Relaxed point defects in Hf2Ti3N4 (P-3m1)

Each is one defect in a periodic cell, named by the atoms that it adds and removes. Nearby atoms may have rearranged, and its site needn't be the most stable one. Unless it was free, the lattice is the bulk crystal's, which may come from another functional.

One interstitial Ga atom (GaHf18N36Ti27), relaxed in r2SCAN with the lattice free:
82
Lattice="-4.6681 -8.0853 0 0 16.1707 0 0 26.9511 -12.5115" pbc="T T T"
N -4.667 17.066 -11.315
N -3.109 19.764 -11.315
N -4.667 22.456 -11.306
N -1.561 22.461 -11.32
N -3.109 25.154 -11.306
N -4.667 27.842 -11.32
N -1.557 27.849 -11.315
N -3.106 30.547 -11.32
N -1.557 33.24 -11.306
Hf -4.667 15.26 -10.006
Hf -3.115 17.968 -9.994
Hf -4.667 20.657 -9.994
Hf -1.545 20.667 -10.006
Hf -3.108 23.355 -9.983
Hf -4.667 26.055 -9.983
Hf -1.552 26.054 -9.994
Hf -3.121 28.752 -10.006
Hf -1.558 31.44 -9.983
N -4.667 13.474 -8.677
N -3.083 16.161 -8.678
N -1.534 18.844 -8.678
N -4.667 18.865 -8.713
N -3.118 21.588 -8.678
N -1.583 24.247 -8.678
N -3.132 26.929 -8.678
N -1.548 29.674 -8.678
N -4.667 24.255 -8.648
Ti -4.667 16.881 -7.598
Ti -2.95 19.856 -7.598
Ti -1.717 27.942 -7.598
Ti -4.667 11.699 -7.466
Ti -3.13 14.362 -7.466
Ti -1.529 17.053 -7.465
Ti -1.536 22.447 -7.466
Ti -4.667 22.488 -7.464
Ti -3.137 25.138 -7.464
Ga -4.667 18.865 -6.271
Ti -3.13 7.197 -5.075
Ti -4.667 9.859 -5.075
Ti -3.137 12.591 -5.077
Ti -4.667 15.241 -5.077
Ti -1.536 15.282 -5.075
Ti -1.529 20.676 -5.077
Ti -4.667 4.677 -4.943
Ti -1.717 9.788 -4.943
Ti -2.95 17.873 -4.943
N -3.083 5.397 -3.863
N -4.667 8.084 -3.865
N -1.548 8.056 -3.863
N -3.132 10.8 -3.863
N -4.667 13.474 -3.894
N -1.583 13.483 -3.863
N -3.118 16.141 -3.863
N -1.534 18.885 -3.863
N -4.667 2.694 -3.828
Hf -1.558 6.289 -2.558
Hf -4.667 11.674 -2.558
Hf -3.108 14.375 -2.558
Hf -4.667 0.901 -2.547
Hf -3.115 3.59 -2.547
Hf -4.667 6.299 -2.535
Hf -3.121 8.977 -2.535
Hf -1.552 11.676 -2.547
Hf -1.545 17.062 -2.535
N -4.667 -0.897 -1.235
N -3.109 1.795 -1.226
N -4.667 4.493 -1.226
N -1.557 4.49 -1.235
N -3.106 7.183 -1.222
N -4.667 9.887 -1.222
N -1.557 9.88 -1.226
N -3.109 12.575 -1.235
N -1.561 15.268 -1.222
Ti -4.667 -2.696 -0.015
Ti -3.117 -0.012 -0.015
Ti -4.667 2.694 -0.003
Ti -1.549 2.705 -0.015
Ti -3.099 5.389 -0.015
Ti -4.667 8.084 -0.027
Ti -1.549 8.074 -0.015
Ti -3.117 10.79 -0.015
Ti -1.567 13.474 -0.015
